Relaxed point defects in TiNF (Pmmn)

Each is one defect in a periodic cell, named by the atoms that it adds and removes. Nearby atoms may have rearranged, and its site needn't be the most stable one. Unless it was free, the lattice is the bulk crystal's, which may come from another functional.

Al in place of one Ti atom (AlF24N24Ti23, charge -1), relaxed in r2SCAN+rVV10:
72
Lattice="0 7.8535 -5.6922 0 7.8535 5.6922 9.1468 0 -5.6922" pbc="T T T"
F 8.536 8.835 -9.32
F 6.873 6.883 -7.84
F 6.873 10.786 -7.84
Ti 8.393 2.923 -6.514
Ti 5.332 6.875 -6.517
Ti 8.391 6.867 -6.489
Ti 5.331 10.793 -6.515
Ti 8.389 10.802 -6.491
N 5.341 4.908 -6.18
N 8.394 4.896 -6.166
N 2.311 8.835 -6.199
N 5.342 8.834 -6.184
N 8.393 8.835 -6.174
N 8.392 12.773 -6.165
N 6.858 2.946 -5.217
N 0.768 6.901 -5.214
N 3.825 6.871 -5.216
N 6.866 6.871 -5.21
N 3.826 10.797 -5.216
N 6.863 10.799 -5.212
Ti 6.911 0.981 -4.91
Ti 3.806 4.918 -4.884
Ti 6.86 4.899 -4.884
Ti 3.752 8.835 -4.91
Ti 6.836 8.833 -4.873
Ti 6.859 12.77 -4.885
Al 0.763 8.835 -4.828
F 5.346 0.98 -3.559
F 5.338 4.908 -3.551
F 2.14 8.834 -3.628
F 5.331 8.833 -3.557
F 5.338 12.76 -3.551
F 2.295 4.917 -3.542
F 8.38 4.897 -3.54
F 8.383 8.835 -3.546
F 2.295 12.75 -3.54
F 8.381 12.772 -3.539
F 0.763 2.961 -2.163
F 3.821 2.955 -2.156
F 6.851 6.86 -2.156
F 6.85 10.809 -2.155
F 3.823 14.718 -2.155
F 0.763 6.844 -2.137
F 3.799 6.884 -2.147
F 0.762 10.825 -2.138
F 3.8 10.786 -2.147
Ti 2.272 2.918 -0.826
Ti 2.273 6.867 -0.796
Ti 5.331 6.873 -0.823
Ti 8.391 6.901 -0.825
Ti 2.271 10.801 -0.796
Ti 5.332 10.795 -0.824
Ti 2.27 14.742 -0.823
N 2.289 4.894 -0.473
N 5.341 4.907 -0.491
N 2.291 8.834 -0.483
N 5.341 8.835 -0.492
N 8.372 8.833 -0.507
N 2.29 12.775 -0.477
N 0.766 2.916 0.479
N 0.768 6.865 0.488
N 3.818 6.87 0.482
N 6.857 6.871 0.475
N 0.768 10.805 0.487
N 3.816 10.8 0.481
Ti 0.761 4.842 0.831
Ti 3.806 4.899 0.807
Ti 0.757 8.834 0.813
Ti 3.827 8.836 0.816
Ti 0.755 12.826 0.83
F 2.294 8.835 2.145
F 0.762 6.857 3.529

Al in place of one Ti atom (AlF24N24Ti23, charge +1), loosely relaxed in r2SCAN+rVV10:
72
Lattice="0 7.8535 -5.6922 0 7.8535 5.6922 9.1468 0 -5.6922" pbc="T T T"
F 8.414 8.84 -9.224
F 6.875 6.846 -7.849
Ti 8.401 2.755 -6.589
Ti 8.345 6.842 -6.5
Ti 5.305 6.889 -6.545
Ti 5.386 10.84 -6.537
Ti 8.392 10.832 -6.521
N 5.338 4.921 -6.177
N 5.317 8.843 -6.174
N 8.394 8.826 -6.171
N 8.506 4.844 -6.053
N 8.389 12.767 -6.147
N 6.897 2.939 -5.257
N 3.824 10.836 -5.274
N 0.733 6.924 -5.16
N 3.773 6.933 -5.246
N 6.862 6.861 -5.248
N 6.87 10.797 -5.238
Ti 6.834 0.967 -4.937
Ti 6.913 4.852 -4.869
Ti 3.832 4.958 -4.892
Ti 6.887 8.829 -4.884
Ti 3.864 8.919 -4.899
Ti 6.873 12.781 -4.857
Al 0.801 8.552 -4.287
F 5.317 0.983 -3.562
F 5.338 4.918 -3.564
F 5.319 8.874 -3.554
F 2.314 4.91 -3.536
F 8.382 4.866 -3.48
F 2.323 8.739 -3.456
F 8.37 8.862 -3.547
F 2.317 12.71 -3.492
F 5.327 12.757 -3.532
F 8.371 12.806 -3.524
F 3.897 2.923 -2.229
F 6.889 2.941 -2.176
F 0.729 3.093 -2.229
F 3.787 6.827 -2.152
F 6.819 6.828 -2.165
F 0.746 6.961 -2.158
F 0.764 10.764 -2.181
F 3.817 10.806 -2.165
F 6.902 10.797 -2.177
F 3.766 14.822 -2.142
Ti 2.341 3.067 -1.032
Ti 2.33 6.906 -0.811
Ti 5.326 6.862 -0.824
Ti 8.359 6.905 -0.847
Ti 5.333 10.824 -0.848
Ti 2.289 10.855 -0.825
Ti 2.225 14.785 -0.77
N 8.179 8.783 -0.623
N 5.327 4.91 -0.476
N 5.289 8.844 -0.494
N 2.262 8.852 -0.488
N 2.259 12.826 -0.497
N 2.091 1.178 -0.447
N 2.207 4.906 -0.408
N 1.136 2.11 0.174
N 3.799 10.833 0.449
N 3.785 6.88 0.462
N 6.826 6.86 0.484
N 0.768 10.837 0.473
N 0.758 6.921 0.555
Ti 3.809 4.865 0.841
Ti 0.771 8.914 0.811
Ti 3.812 8.862 0.824
Ti 0.753 12.805 0.849
Ti 0.78 5.151 0.936
F 2.274 8.902 2.154
F 0.729 6.834 3.543

S in place of one F atom (F23N24STi24, charge -1), loosely relaxed in r2SCAN+rVV10:
72
Lattice="0 7.8535 -5.6922 0 7.8535 5.6922 9.1468 0 -5.6922" pbc="T T T"
F 8.305 8.639 -9.239
F 6.875 6.833 -7.835
Ti 8.355 2.948 -6.525
Ti 5.299 6.869 -6.512
Ti 8.342 6.865 -6.492
Ti 5.325 10.797 -6.494
Ti 8.375 10.802 -6.502
N 5.358 4.906 -6.184
N 2.305 8.842 -6.159
N 5.366 8.832 -6.186
N 8.402 8.823 -6.154
N 8.401 12.778 -6.153
N 8.424 4.903 -6.141
N 6.901 2.944 -5.19
N 0.788 6.883 -5.189
N 3.846 6.867 -5.215
N 6.874 6.872 -5.216
N 3.83 10.801 -5.195
N 6.844 10.798 -5.172
Ti 6.817 0.984 -4.878
Ti 3.776 4.909 -4.871
Ti 6.813 4.906 -4.88
Ti 3.784 8.841 -4.893
Ti 6.821 8.845 -4.871
Ti 6.818 12.755 -4.873
Ti 0.722 8.862 -4.8
F 5.349 0.959 -3.537
F 2.3 4.895 -3.533
F 5.346 4.929 -3.538
F 8.302 5.104 -3.549
F 2.385 8.657 -3.548
F 5.347 8.812 -3.541
F 8.396 8.84 -3.533
F 5.346 12.785 -3.541
F 8.393 12.756 -3.531
S 0.758 10.798 -2.567
F 0.771 2.946 -2.187
F 3.826 2.945 -2.152
F 3.875 10.799 -2.15
F 6.817 2.947 -2.141
F 3.818 6.841 -2.143
F 0.773 6.855 -2.134
F 6.876 6.912 -2.143
F 6.878 10.799 -2.147
F 3.817 14.758 -2.143
Ti 2.259 2.945 -0.849
Ti 2.248 6.864 -0.801
Ti 5.299 6.876 -0.819
Ti 8.343 6.883 -0.799
Ti 2.251 10.797 -0.813
Ti 5.289 10.798 -0.8
Ti 2.247 14.731 -0.799
N 2.305 4.903 -0.466
N 5.364 4.909 -0.493
N 2.316 8.822 -0.461
N 5.361 8.836 -0.491
N 8.424 8.843 -0.451
N 2.312 12.774 -0.462
N 0.789 2.945 0.394
N 0.788 6.858 0.502
N 3.846 6.879 0.477
N 6.875 6.87 0.475
N 0.777 10.798 0.462
N 3.871 10.799 0.516
Ti 3.783 4.907 0.801
Ti 0.726 8.813 0.819
Ti 3.778 8.836 0.823
Ti 0.722 12.778 0.821
Ti 0.725 4.876 0.898
F 2.385 5.09 2.147
F 2.302 8.846 2.16
F 0.774 6.891 3.558

S in place of one F atom (F23N24STi24, charge +1), relaxed in r2SCAN+rVV10:
72
Lattice="0 7.8535 -5.6922 0 7.8535 5.6922 9.1468 0 -5.6922" pbc="T T T"
F 8.254 8.549 -9.159
F 6.853 6.758 -7.853
Ti 8.272 10.802 -6.625
Ti 5.337 6.873 -6.547
Ti 8.382 6.854 -6.542
Ti 5.32 10.798 -6.475
Ti 8.316 2.947 -6.361
N 8.347 8.815 -6.265
N 8.347 12.784 -6.26
N 5.348 4.913 -6.168
N 5.318 8.829 -6.168
N 8.431 4.89 -6.041
N 2.236 8.857 -6.042
N 6.868 10.797 -5.268
N 0.762 6.816 -5.227
N 3.81 6.862 -5.238
N 6.858 6.882 -5.237
N 6.839 2.944 -5.117
N 3.83 10.799 -5.118
Ti 3.801 4.933 -4.902
Ti 6.875 8.813 -4.904
Ti 6.877 12.784 -4.896
Ti 6.84 0.942 -4.821
Ti 6.837 4.95 -4.826
Ti 3.837 8.796 -4.826
Ti 0.766 8.693 -4.696
F 2.236 4.802 -3.624
F 8.437 8.939 -3.626
F 8.438 12.653 -3.62
F 5.283 0.97 -3.535
F 5.284 4.92 -3.535
F 8.255 5.185 -3.469
F 2.422 8.55 -3.468
F 5.388 8.821 -3.537
F 5.387 12.772 -3.533
S 0.762 10.786 -2.967
F 6.714 2.947 -2.208
F 0.764 6.773 -2.161
F 3.818 6.758 -2.158
F 6.857 6.986 -2.157
F 3.957 10.799 -2.206
F 3.815 14.839 -2.16
F 3.71 2.945 -2.059
F 6.963 10.795 -2.053
F 0.762 2.943 -1.849
Ti 5.339 6.873 -0.85
Ti 2.403 10.799 -0.931
Ti 2.295 6.852 -0.844
Ti 8.384 6.893 -0.84
Ti 5.356 10.798 -0.783
Ti 2.291 14.743 -0.848
Ti 2.361 2.943 -0.674
N 2.321 8.815 -0.573
N 2.319 12.785 -0.571
N 5.32 4.914 -0.471
N 5.35 8.83 -0.471
N 2.237 4.888 -0.348
N 8.431 8.856 -0.347
N 0.76 10.799 0.156
N 3.8 10.801 0.424
N 0.76 6.928 0.462
N 3.811 6.884 0.459
N 6.857 6.859 0.46
Ti 0.765 8.88 0.694
Ti 0.764 12.717 0.699
Ti 3.8 8.815 0.791
Ti 3.838 4.948 0.871
N 0.756 2.947 0.994
Ti 0.765 5.054 0.991
F 2.234 8.941 2.068
F 2.416 5.186 2.225
F 0.758 6.973 3.533

O in place of one F atom (F23N24OTi24, charge -1), loosely relaxed in r2SCAN+rVV10:
72
Lattice="0 7.8535 -5.6922 0 7.8535 5.6922 9.1468 0 -5.6922" pbc="T T T"
F 8.387 8.816 -9.233
F 6.875 6.871 -7.84
Ti 8.47 10.802 -6.658
Ti 8.344 2.949 -6.496
Ti 5.295 6.87 -6.497
Ti 8.339 6.878 -6.5
Ti 5.319 10.796 -6.493
N 5.364 4.907 -6.176
N 8.419 4.911 -6.172
N 2.309 8.836 -6.171
N 5.359 8.832 -6.178
N 8.406 8.841 -6.179
N 8.407 12.759 -6.178
N 6.895 2.944 -5.2
N 0.788 6.865 -5.199
N 3.834 6.868 -5.209
N 6.888 6.868 -5.211
N 3.831 10.799 -5.197
N 6.852 10.797 -5.184
Ti 6.816 0.972 -4.872
Ti 3.764 4.874 -4.884
Ti 6.82 4.919 -4.871
Ti 0.725 8.832 -4.872
Ti 3.777 8.833 -4.878
Ti 6.832 8.887 -4.884
Ti 6.828 12.71 -4.891
F 5.351 0.966 -3.54
F 2.298 4.897 -3.545
F 5.352 4.923 -3.541
F 8.39 4.925 -3.54
F 2.312 8.817 -3.54
F 5.348 8.821 -3.545
F 8.396 8.84 -3.543
F 2.312 12.78 -3.541
F 5.347 12.776 -3.548
F 8.393 12.756 -3.546
F 6.845 2.947 -2.153
F 3.846 10.8 -2.152
F 0.777 2.947 -2.141
F 3.815 2.944 -2.138
F 0.776 6.867 -2.146
F 3.821 6.872 -2.146
F 6.875 6.873 -2.148
O 0.76 10.8 -2.126
F 6.883 10.8 -2.141
F 3.822 14.727 -2.144
Ti 2.17 10.801 -0.948
Ti 2.257 2.944 -0.808
Ti 2.243 6.882 -0.808
Ti 5.293 6.874 -0.805
Ti 8.338 6.869 -0.807
Ti 5.292 10.798 -0.797
Ti 2.244 14.713 -0.806
N 2.307 4.909 -0.482
N 5.355 4.908 -0.489
N 2.311 8.842 -0.491
N 5.363 8.835 -0.486
N 8.417 8.836 -0.479
N 2.312 12.759 -0.491
N 0.791 2.943 0.495
N 0.788 6.877 0.493
N 3.833 6.879 0.482
N 6.886 6.874 0.48
N 0.785 10.798 0.475
N 3.873 10.8 0.515
Ti 0.727 4.905 0.82
Ti 3.776 4.913 0.81
Ti 0.719 8.848 0.81
Ti 3.763 8.873 0.808
Ti 0.72 12.745 0.811
F 2.297 8.845 2.146
F 0.776 6.88 3.547

O in place of one F atom (F23N24OTi24, charge +1), loosely relaxed in r2SCAN+rVV10:
72
Lattice="0 7.8535 -5.6922 0 7.8535 5.6922 9.1468 0 -5.6922" pbc="T T T"
F 8.401 8.857 -9.191
F 6.854 6.85 -7.851
Ti 8.072 10.802 -6.658
Ti 8.417 2.945 -6.466
Ti 5.336 6.872 -6.515
Ti 8.373 6.908 -6.543
Ti 5.188 10.801 -6.45
N 8.31 8.835 -6.215
N 8.31 12.764 -6.218
N 5.372 4.916 -6.149
N 8.404 4.92 -6.14
N 2.269 8.825 -6.142
N 5.301 8.827 -6.149
N 6.903 2.943 -5.167
N 0.761 6.807 -5.236
N 3.808 6.864 -5.201
N 6.866 6.88 -5.2
N 3.768 10.801 -5.167
N 6.806 10.799 -5.216
Ti 3.834 4.918 -4.868
Ti 0.762 8.809 -4.879
Ti 6.839 8.827 -4.866
Ti 6.841 12.775 -4.865
Ti 6.879 0.938 -4.834
Ti 6.88 4.953 -4.838
Ti 3.793 8.793 -4.839
F 2.236 4.792 -3.598
F 8.437 8.95 -3.595
F 8.439 12.644 -3.596
F 5.343 0.949 -3.522
F 5.344 4.938 -3.524
F 8.399 4.884 -3.498
F 5.328 8.805 -3.524
F 2.272 8.854 -3.501
F 2.272 12.738 -3.496
F 5.329 12.792 -3.524
F 6.649 2.946 -2.231
F 0.758 6.836 -2.17
F 3.818 6.851 -2.162
F 6.853 6.896 -2.161
F 4.023 10.799 -2.232
F 3.817 14.747 -2.158
F 0.762 2.946 -2.121
F 3.756 2.946 -2.124
F 6.916 10.798 -2.124
O 0.763 10.797 -1.481
Ti 2.6 10.796 -0.966
Ti 8.375 6.838 -0.856
Ti 2.296 6.907 -0.859
Ti 2.254 2.946 -0.775
Ti 5.335 6.873 -0.824
Ti 5.483 10.796 -0.758
Ti 2.297 14.689 -0.849
N 5.3 4.919 -0.454
N 2.361 8.834 -0.523
N 5.371 8.825 -0.454
N 2.362 12.763 -0.525
N 2.269 4.923 -0.448
N 8.401 8.822 -0.449
N 0.763 10.798 0.023
N 0.763 2.943 0.546
N 0.764 6.935 0.456
N 3.804 6.88 0.488
N 6.867 6.863 0.488
N 3.866 10.798 0.475
Ti 0.762 12.774 0.749
Ti 0.763 4.928 0.818
Ti 0.764 8.822 0.755
Ti 3.831 8.823 0.828
Ti 3.79 4.954 0.858
F 2.236 8.948 2.099
F 0.765 6.907 3.524

C in place of one N atom (CF24N23Ti24, charge -1), loosely relaxed in r2SCAN+rVV10:
72
Lattice="0 7.8535 -5.6922 0 7.8535 5.6922 9.1468 0 -5.6922" pbc="T T T"
F 8.375 8.791 -9.226
F 6.872 6.867 -7.845
Ti 8.391 2.95 -6.492
Ti 5.297 6.87 -6.508
Ti 8.345 6.864 -6.507
Ti 5.287 10.797 -6.518
Ti 8.346 10.798 -6.514
N 5.363 4.908 -6.188
N 8.404 4.92 -6.173
N 2.325 8.829 -6.183
N 5.369 8.835 -6.185
N 8.412 8.839 -6.187
N 8.413 12.759 -6.185
N 6.869 2.944 -5.194
N 0.792 6.849 -5.223
N 3.845 6.871 -5.21
N 6.886 6.878 -5.211
N 3.864 10.799 -5.2
N 6.895 10.797 -5.214
Ti 6.826 0.992 -4.884
Ti 3.773 4.906 -4.889
Ti 6.826 4.898 -4.886
Ti 0.724 8.836 -4.854
Ti 3.772 8.841 -4.889
Ti 6.825 8.838 -4.882
Ti 6.823 12.759 -4.882
F 2.305 4.902 -3.551
F 5.346 4.915 -3.551
F 8.403 8.839 -3.551
F 8.403 12.754 -3.553
F 5.348 0.972 -3.549
F 8.376 4.947 -3.534
F 2.32 8.791 -3.537
F 5.358 8.83 -3.549
F 2.32 12.802 -3.534
F 5.359 12.764 -3.548
F 0.769 2.946 -2.169
F 3.861 2.945 -2.167
F 6.883 2.946 -2.158
F 0.775 6.861 -2.158
F 3.832 6.869 -2.153
F 6.874 6.875 -2.152
F 0.779 10.798 -2.154
F 3.824 10.797 -2.154
F 6.849 10.799 -2.154
F 3.831 14.727 -2.153
Ti 2.223 2.946 -0.809
Ti 2.243 6.859 -0.817
Ti 5.296 6.872 -0.817
Ti 8.348 6.88 -0.816
Ti 2.256 10.797 -0.822
Ti 5.324 10.797 -0.824
Ti 2.242 14.735 -0.816
N 2.329 4.918 -0.49
N 5.368 4.907 -0.493
N 2.323 8.838 -0.495
N 5.366 8.832 -0.496
N 8.401 8.827 -0.483
N 2.323 12.759 -0.498
C 0.787 2.943 0.536
N 0.792 6.888 0.468
N 3.846 6.873 0.483
N 6.888 6.863 0.48
N 0.794 10.795 0.478
N 3.844 10.8 0.479
Ti 0.73 4.9 0.842
Ti 3.774 4.903 0.805
Ti 0.725 8.834 0.797
Ti 3.776 8.84 0.803
Ti 0.729 12.753 0.797
F 2.304 8.839 2.139
F 0.776 6.882 3.533

C in place of one N atom (CF24N23Ti24, charge +1), loosely relaxed in r2SCAN+rVV10:
72
Lattice="0 7.8535 -5.6922 0 7.8535 5.6922 9.1468 0 -5.6922" pbc="T T T"
F 8.224 8.836 -9.076
F 6.838 6.825 -7.825
Ti 8.392 2.863 -6.532
Ti 8.359 6.84 -6.485
Ti 5.307 6.925 -6.514
Ti 5.374 10.808 -6.546
Ti 8.383 10.782 -6.523
N 8.444 4.836 -6.155
N 5.306 8.84 -6.156
N 8.39 8.812 -6.152
N 5.332 4.922 -6.146
N 8.416 12.753 -6.142
N 1.935 9.407 -5.708
N 3.713 6.944 -5.27
N 3.862 10.871 -5.333
N 6.87 2.943 -5.223
N 0.808 6.826 -5.159
N 6.858 6.862 -5.215
N 6.877 10.788 -5.24
Ti 3.855 4.936 -4.872
Ti 6.901 4.863 -4.859
Ti 6.845 8.827 -4.86
Ti 6.864 12.772 -4.894
Ti 6.811 0.977 -4.85
Ti 3.761 8.962 -4.846
Ti 0.693 8.569 -4.453
F 8.462 4.844 -3.565
F 5.266 8.918 -3.553
F 2.333 12.737 -3.599
F 5.322 12.74 -3.57
F 5.305 0.944 -3.517
F 2.325 4.817 -3.522
F 5.347 4.954 -3.543
F 8.371 8.825 -3.534
F 8.366 12.778 -3.528
F 2.355 8.67 -3.358
F 3.945 2.883 -2.288
F 0.689 3.029 -2.332
F 6.911 2.983 -2.181
F 3.852 6.868 -2.176
F 0.704 6.961 -2.191
F 0.775 10.733 -2.168
F 6.867 10.713 -2.161
F 3.815 10.803 -2.16
F 3.768 14.766 -2.161
F 6.899 6.922 -2.14
Ti 2.306 3.212 -1.208
Ti 2.305 6.926 -0.855
Ti 5.33 6.881 -0.838
Ti 8.377 6.936 -0.785
Ti 2.293 10.758 -0.822
Ti 5.332 10.819 -0.83
Ti 2.261 14.533 -0.842
N 2.299 4.97 -0.612
N 5.376 4.931 -0.521
N 2.279 8.844 -0.477
N 5.322 8.852 -0.456
N 2.28 12.744 -0.527
N 8.403 8.796 -0.328
C 1.065 2.626 0.269
N 3.797 6.885 0.438
N 0.783 6.833 0.483
N 6.85 6.87 0.492
N 0.777 10.778 0.482
N 3.803 10.818 0.472
Ti 0.821 4.882 0.761
Ti 3.855 4.88 0.778
Ti 0.747 8.806 0.827
Ti 3.81 8.839 0.834
Ti 0.71 12.688 0.858
F 2.278 8.866 2.174
F 0.751 6.971 3.574

C in place of one N atom (CF24N23Ti24, charge +3), loosely relaxed in r2SCAN+rVV10:
72
Lattice="0 7.8535 -5.6922 0 7.8535 5.6922 9.1468 0 -5.6922" pbc="T T T"
F 8.284 8.836 -9.161
F 6.847 6.841 -7.861
Ti 8.317 3.014 -6.724
Ti 5.352 10.827 -6.559
Ti 8.372 10.814 -6.576
Ti 5.294 6.907 -6.542
Ti 8.298 6.893 -6.525
N 5.326 4.933 -6.167
N 8.387 8.847 -6.173
N 5.306 8.86 -6.182
N 8.395 12.776 -6.183
N 8.628 1.116 -6.14
N 8.475 4.892 -6.129
N 1.948 8.953 -5.862
N 6.904 2.979 -5.332
N 6.861 6.884 -5.255
N 3.779 10.821 -5.275
N 6.861 10.818 -5.267
N 3.764 6.922 -5.246
N 0.744 6.801 -5.136
Ti 6.886 1.045 -4.917
Ti 3.838 4.934 -4.869
Ti 6.87 4.885 -4.876
Ti 3.821 8.904 -4.872
Ti 6.863 8.864 -4.881
Ti 6.837 12.781 -4.887
Ti 0.943 8.319 -4.038
F 5.406 1.032 -3.579
F 5.306 8.879 -3.573
F 2.296 4.937 -3.534
F 5.352 4.912 -3.55
F 8.372 4.875 -3.515
F 8.37 8.895 -3.547
F 2.281 12.748 -3.505
F 5.327 12.787 -3.545
F 8.358 12.757 -3.524
F 2.622 8.745 -3.236
F 0.784 3.104 -2.264
F 0.766 7.13 -2.26
F 6.827 10.816 -2.263
F 3.749 2.934 -2.194
F 6.847 2.978 -2.193
F 6.904 6.938 -2.161
F 0.781 10.699 -2.211
F 3.808 10.862 -2.184
F 3.747 14.815 -2.15
F 3.822 6.758 -2.144
Ti 2.286 3 -0.916
Ti 5.373 6.902 -0.851
Ti 2.29 10.807 -0.85
Ti 5.293 10.828 -0.867
Ti 8.402 6.831 -0.814
Ti 2.376 6.897 -0.8
Ti 2.256 14.642 -0.811
N 5.327 4.924 -0.469
N 2.292 8.839 -0.464
N 5.358 8.858 -0.497
N 2.272 12.776 -0.487
N 2.186 4.86 -0.406
C 0.67 1.723 0.048
N 6.896 6.921 0.435
N 0.76 10.809 0.434
N 3.811 10.818 0.447
N 0.762 6.923 0.5
N 3.81 6.88 0.458
Ti 3.805 4.874 0.849
Ti 0.759 8.886 0.835
Ti 3.824 8.856 0.835
Ti 0.746 5.156 0.91
Ti 0.75 12.687 0.905
F 2.298 8.886 2.156
F 0.772 6.916 3.556

C in place of one N atom (CF24N23Ti24, charge +2, atomic moments summing to 0.8 μB), loosely relaxed in r2SCAN+rVV10:
72
Lattice="0 7.8535 -5.6922 0 7.8535 5.6922 9.1468 0 -5.6922" pbc="T T T"
F 8.193 8.783 -9.037
F 6.84 6.792 -7.854
Ti 5.386 10.816 -6.556
Ti 8.348 2.889 -6.537
Ti 5.301 6.898 -6.536
Ti 8.338 6.853 -6.537
Ti 8.383 10.815 -6.547
N 5.329 4.919 -6.151
N 5.315 8.836 -6.177
N 8.399 8.824 -6.171
N 8.467 4.849 -6.136
N 8.411 12.761 -6.143
N 1.979 9.242 -5.852
N 3.823 10.843 -5.358
N 3.739 6.932 -5.259
N 6.873 6.865 -5.253
N 6.875 10.792 -5.257
N 6.875 2.956 -5.229
N 0.8 6.814 -5.153
Ti 3.849 4.94 -4.867
Ti 6.889 4.888 -4.861
Ti 6.891 8.828 -4.892
Ti 3.854 8.924 -4.873
Ti 6.859 12.775 -4.885
Ti 6.817 0.99 -4.849
Ti 0.719 8.477 -4.267
F 5.297 8.891 -3.566
F 2.296 12.681 -3.579
F 5.308 12.721 -3.568
F 5.292 0.948 -3.52
F 2.315 4.83 -3.525
F 8.439 4.879 -3.541
F 5.353 4.962 -3.545
F 8.375 8.842 -3.548
F 8.371 12.764 -3.52
F 2.411 8.75 -3.369
F 3.933 2.933 -2.304
F 0.715 3.015 -2.266
F 0.727 7.055 -2.255
F 6.902 2.983 -2.195
F 3.838 6.842 -2.185
F 0.768 10.715 -2.191
F 6.905 10.74 -2.154
F 3.828 10.803 -2.167
F 3.756 14.769 -2.16
F 6.904 6.934 -2.136
Ti 2.348 3.165 -1.188
Ti 2.36 6.923 -0.874
Ti 5.362 6.875 -0.835
Ti 8.388 6.959 -0.775
Ti 2.299 10.773 -0.844
Ti 5.316 10.818 -0.825
Ti 2.256 14.563 -0.825
N 2.24 4.926 -0.542
N 5.357 4.924 -0.507
N 2.272 8.834 -0.488
N 5.325 8.848 -0.459
N 2.286 12.757 -0.527
N 8.416 8.821 -0.299
C 1.067 2.254 0.242
N 3.786 6.872 0.427
N 0.767 6.881 0.48
N 6.843 6.873 0.492
N 0.784 10.791 0.461
N 3.796 10.812 0.457
Ti 3.832 4.86 0.789
Ti 0.791 5.087 0.824
Ti 3.816 8.836 0.832
Ti 0.761 8.863 0.821
Ti 0.707 12.69 0.867
F 2.28 8.882 2.163
F 0.753 6.968 3.577

Ca in place of one Ti atom (CaF24N24Ti23, charge -2), loosely relaxed in r2SCAN+rVV10:
72
Lattice="0 7.8535 -5.6922 0 7.8535 5.6922 9.1468 0 -5.6922" pbc="T T T"
F 7.853 8.833 -8.989
F 6.848 6.762 -7.859
Ti 8.388 2.871 -6.459
Ti 8.321 6.848 -6.526
Ti 5.281 6.867 -6.542
Ti 5.279 10.798 -6.541
Ti 8.32 10.82 -6.529
N 5.361 4.91 -6.205
N 8.391 4.914 -6.202
N 5.403 8.832 -6.24
N 8.412 8.833 -6.223
N 8.391 12.754 -6.203
N 2.384 8.837 -6.135
N 6.852 2.955 -5.202
N 0.78 6.797 -5.224
N 3.866 6.864 -5.211
N 6.89 6.871 -5.237
N 3.863 10.811 -5.212
N 6.89 10.79 -5.237
Ti 6.819 0.982 -4.91
Ti 3.769 4.918 -4.918
Ti 6.824 4.896 -4.91
Ti 3.825 8.837 -4.922
Ti 6.851 8.831 -4.926
Ti 6.824 12.768 -4.91
Ca 0.758 8.835 -4.022
F 5.223 0.982 -3.577
F 2.292 4.891 -3.568
F 5.347 4.913 -3.572
F 8.405 4.928 -3.561
F 5.468 8.832 -3.564
F 8.426 8.831 -3.589
F 8.407 12.738 -3.562
F 5.346 12.755 -3.574
F 2.819 8.835 -3.308
F 3.814 2.953 -2.16
F 6.845 3.053 -2.167
F 3.852 6.772 -2.166
F 0.783 7.032 -2.245
F 0.779 10.637 -2.248
F 3.852 10.902 -2.169
F 3.812 14.719 -2.159
F 0.764 2.897 -2.144
F 6.889 6.863 -2.141
F 6.887 10.805 -2.144
Ti 2.215 2.882 -0.772
Ti 2.278 6.854 -0.83
Ti 5.324 6.874 -0.839
Ti 8.392 6.949 -0.763
Ti 2.277 10.813 -0.836
Ti 5.323 10.8 -0.84
Ti 2.217 14.788 -0.768
N 2.325 4.906 -0.522
N 5.359 4.905 -0.511
N 2.312 8.836 -0.545
N 5.314 8.836 -0.547
N 2.327 12.765 -0.523
N 8.323 8.835 -0.43
N 0.791 6.88 0.41
N 0.79 10.79 0.406
N 0.778 3.018 0.466
N 3.828 6.871 0.455
N 6.854 6.857 0.492
N 3.826 10.801 0.452
Ti 0.734 8.835 0.74
Ti 0.72 4.908 0.781
Ti 3.766 4.901 0.775
Ti 3.777 8.836 0.76
Ti 0.723 12.76 0.779
F 2.29 4.923 2.124
F 2.276 8.836 2.097
F 0.768 6.922 3.552

Ca in place of one Ti atom (CaF24N24Ti23), loosely relaxed in r2SCAN+rVV10:
72
Lattice="0 7.8535 -5.6922 0 7.8535 5.6922 9.1468 0 -5.6922" pbc="T T T"
F 7.801 8.832 -8.979
F 6.847 6.712 -7.828
Ti 5.274 6.932 -6.562
Ti 5.382 10.817 -6.565
Ti 8.452 2.792 -6.531
Ti 8.313 6.821 -6.482
Ti 8.371 10.819 -6.531
N 5.344 4.915 -6.153
N 5.346 8.836 -6.237
N 8.405 8.806 -6.202
N 8.38 12.749 -6.175
N 8.485 4.843 -6.097
N 1.999 9.237 -5.791
N 3.742 6.936 -5.279
N 6.882 10.783 -5.259
N 3.861 10.861 -5.332
N 6.876 2.949 -5.236
N 0.754 6.799 -5.226
N 6.858 6.859 -5.235
Ti 6.821 0.974 -4.91
Ti 6.896 4.84 -4.856
Ti 3.85 4.947 -4.915
Ti 6.852 8.821 -4.906
Ti 3.756 8.932 -4.906
Ti 6.866 12.776 -4.905
Ca 0.753 8.679 -3.716
F 5.222 0.948 -3.571
F 2.308 4.854 -3.561
F 5.336 4.937 -3.562
F 5.381 8.932 -3.613
F 8.38 8.862 -3.571
F 2.312 12.674 -3.553
F 5.332 12.742 -3.567
F 8.449 4.841 -3.516
F 8.375 12.774 -3.543
F 2.861 8.845 -3.243
F 3.938 2.912 -2.285
F 0.731 3.044 -2.298
F 0.763 10.617 -2.258
F 6.887 3.088 -2.19
F 3.816 6.741 -2.159
F 0.748 6.94 -2.174
F 6.856 6.857 -2.161
F 6.91 10.783 -2.153
F 3.855 10.923 -2.163
F 3.757 14.78 -2.167
Ti 2.344 3.146 -1.121
Ti 5.35 6.874 -0.851
Ti 5.359 10.815 -0.867
Ti 2.364 6.9 -0.812
Ti 8.39 6.931 -0.797
Ti 2.316 10.808 -0.828
Ti 2.187 14.629 -0.791
N 2.289 12.778 -0.552
N 2.251 4.931 -0.506
N 5.355 4.923 -0.509
N 2.26 8.833 -0.521
N 8.258 8.804 -0.492
N 5.277 8.853 -0.522
N 1.082 2.416 0.149
N 0.778 10.807 0.415
N 3.789 10.818 0.447
N 0.774 6.874 0.532
N 3.799 6.874 0.452
N 6.824 6.861 0.475
Ti 3.841 4.863 0.807
Ti 0.799 5.073 0.845
Ti 0.741 8.876 0.781
Ti 3.805 8.858 0.796
Ti 0.725 12.767 0.843
F 2.26 8.897 2.137
F 0.734 6.938 3.535
